Relaxed crystal structures

Sr(BrO3)2·H2O (C2/c), relaxed in r2SCAN+rVV10:
{"group": "C2/c", "cell": {"a": 12.58, "b": 7.514, "c": 8.817, "beta": 132.54}, "sites": [["Sr", "4e", 0, 0.1485, 0.25], ["H", "8f", 0.0338, 0.2575, 0.8656], ["Br", "8f", 0.1933, 0.4723, 0.6979], ["O", "4e", 0, 0.8165, 0.25], ["O", "8f", 0.0949, 0.3404, 0.1058], ["O", "8f", 0.14, 0.0445, 0.6214], ["O", "8f", 0.1902, 0.4116, 0.5132]]}

Sr(OH)2 (P63mc), relaxed in r2SCAN+rVV10:
{"group": "P6_3mc", "cell": {"a": 4.284, "c": 7.039}, "sites": [["Sr", "2b", "1/3", "2/3", 0], ["O", "2a", 0, 0, 0.0959], ["H", "2a", 0, 0, 0.2328], ["O", "2b", "1/3", "2/3", 0.3509], ["H", "2b", "1/3", "2/3", 0.4874]]}

Sr(OH)2·H2O (Pm), relaxed in r2SCAN+rVV10:
{"group": "Pm", "cell": {"a": 3.736, "b": 3.554, "c": 6.146, "beta": 111.64}, "sites": [["Sr", "1a", 0, 0, 0], ["O", "1b", 0.5568, 0.5, 0.0897], ["H", "1b", 0.6597, 0.5, 0.2589], ["O", "1a", 0.2811, 0, 0.4497], ["H", "2c", 0.4626, 0.2127, 0.5222], ["O", "1b", 0.7941, 0.5, 0.6797], ["H", "1b", -0.0107, 0.5, 0.6119]]}

Sr(OH)2·2H2O (Cm), relaxed in r2SCAN+rVV10:
{"group": "Cm", "cell": {"a": 15.046, "b": 3.577, "c": 3.712, "beta": 99.61}, "sites": [["Sr", "2a", 0, 0, 0], ["O", "2a", 0.0383, 0.5, 0.5242], ["H", "2a", 0.1034, 0.5, 0.5775], ["O", "2a", 0.1726, 0, 0.0886], ["H", "4b", 0.2078, 0.2122, 0.1998], ["O", "2a", 0.2951, 0.5, 0.4544], ["H", "4b", 0.32, 0.2857, 0.6182], ["O", "2a", 0.3789, 0, 0.8881], ["H", "2a", 0.3463, 0, 0.0904]]}

Sr(OH)2 (Cmc21), relaxed in r2SCAN+rVV10:
{"group": "Cmc2_1", "cell": {"a": 3.763, "b": 8.243, "c": 8.217}, "sites": [["Sr", "4a", 0, 0.2887, 0], ["O", "4a", 0, -0.0096, 0.0552], ["H", "4a", 0, 0, 0.1722], ["O", "4a", 0, 0.2814, 0.3062], ["H", "4a", 0, 0.3978, 0.3175]]}

Sr(OH)2·2H2O (Fmm2), relaxed in r2SCAN+rVV10:
{"group": "Fmm2", "cell": {"a": 8.08, "b": 7.141, "c": 7.523}, "sites": [["Sr", "4a", 0, 0, 0], ["O", "8b", 0.25, 0.25, 0.9851], ["H", "8b", 0.25, 0.25, 0.113], ["O", "8c", 0, 0.2009, 0.2839], ["H", "16e", 0.0981, 0.1855, 0.3654]]}

Sr(OH)2·2H2O (Aea2), relaxed in r2SCAN+rVV10:
{"group": "Aea2", "cell": {"a": 7.354, "b": 6.528, "c": 8.666}, "sites": [["Sr", "4a", 0, 0, 0], ["O", "8b", 0.3051, 0.1597, 0.9604], ["H", "8b", 0.3724, 0.1019, 0.0456], ["O", "8b", 0.9762, 0.2287, 0.2473], ["H", "8b", 0.858, 0.2068, 0.2941], ["H", "8b", 0.0674, 0.1776, 0.3321]]}

Sr(OH)2·2H2O (Cm), relaxed in r2SCAN+rVV10:
{"group": "Cm", "cell": {"a": 7.029, "b": 7.076, "c": 5.811, "beta": 129.71}, "sites": [["Sr", "2a", 0, 0, 0], ["O", "4b", 0.2282, 0.2197, 0.8924], ["H", "4b", 0.383, 0.1542, 0.0363], ["O", "4b", 0.2341, 0.2272, 0.4497], ["H", "4b", 0.2213, 0.2036, 0.6113], ["H", "4b", 0.412, 0.2415, 0.5654]]}

Sr(OH)2·2H2O (C2), relaxed in r2SCAN+rVV10:
{"group": "C2", "cell": {"a": 6.237, "b": 8.759, "c": 7.234, "beta": 91.13}, "sites": [["Sr", "2a", 0, 0.0634, 0], ["Sr", "2b", 0, 0.5, 0.5], ["O", "4c", 0.1452, 0.9432, 0.2994], ["H", "4c", 0.0861, 0.0297, 0.3638], ["O", "4c", 0.3419, 1.0503, 0.8046], ["H", "4c", 0.446, 0.1159, 0.8648], ["O", "4c", 0.2374, 0.3026, 1.0353], ["H", "4c", 0.2542, 0.328, 0.9052], ["H", "4c", 0.1765, 0.4, 0.0966], ["O", "4c", 0.2703, 0.256, 0.4357], ["H", "4c", 0.3485, 0.2996, 0.3332], ["H", "4c", 0.3224, 0.319, 0.5465]]}

Sr(OH)2·2H2O (Cm), relaxed in r2SCAN:
{"group": "Cm", "cell": {"a": 15.384, "b": 3.586, "c": 3.76, "beta": 100.88}, "sites": [["Sr", "2a", 0, 0, 0], ["O", "2a", 0.0367, 0.5, 0.5267], ["H", "2a", 0.1006, 0.5, 0.5829], ["O", "2a", 0.1707, 0, 0.1073], ["H", "4b", 0.2071, 0.2113, 0.208], ["O", "2a", 0.2979, 0.5, 0.4398], ["H", "4b", 0.3227, 0.2869, 0.6027], ["O", "2a", 0.3806, 0, 0.8778], ["H", "2a", 0.3481, 0, 0.073]]}
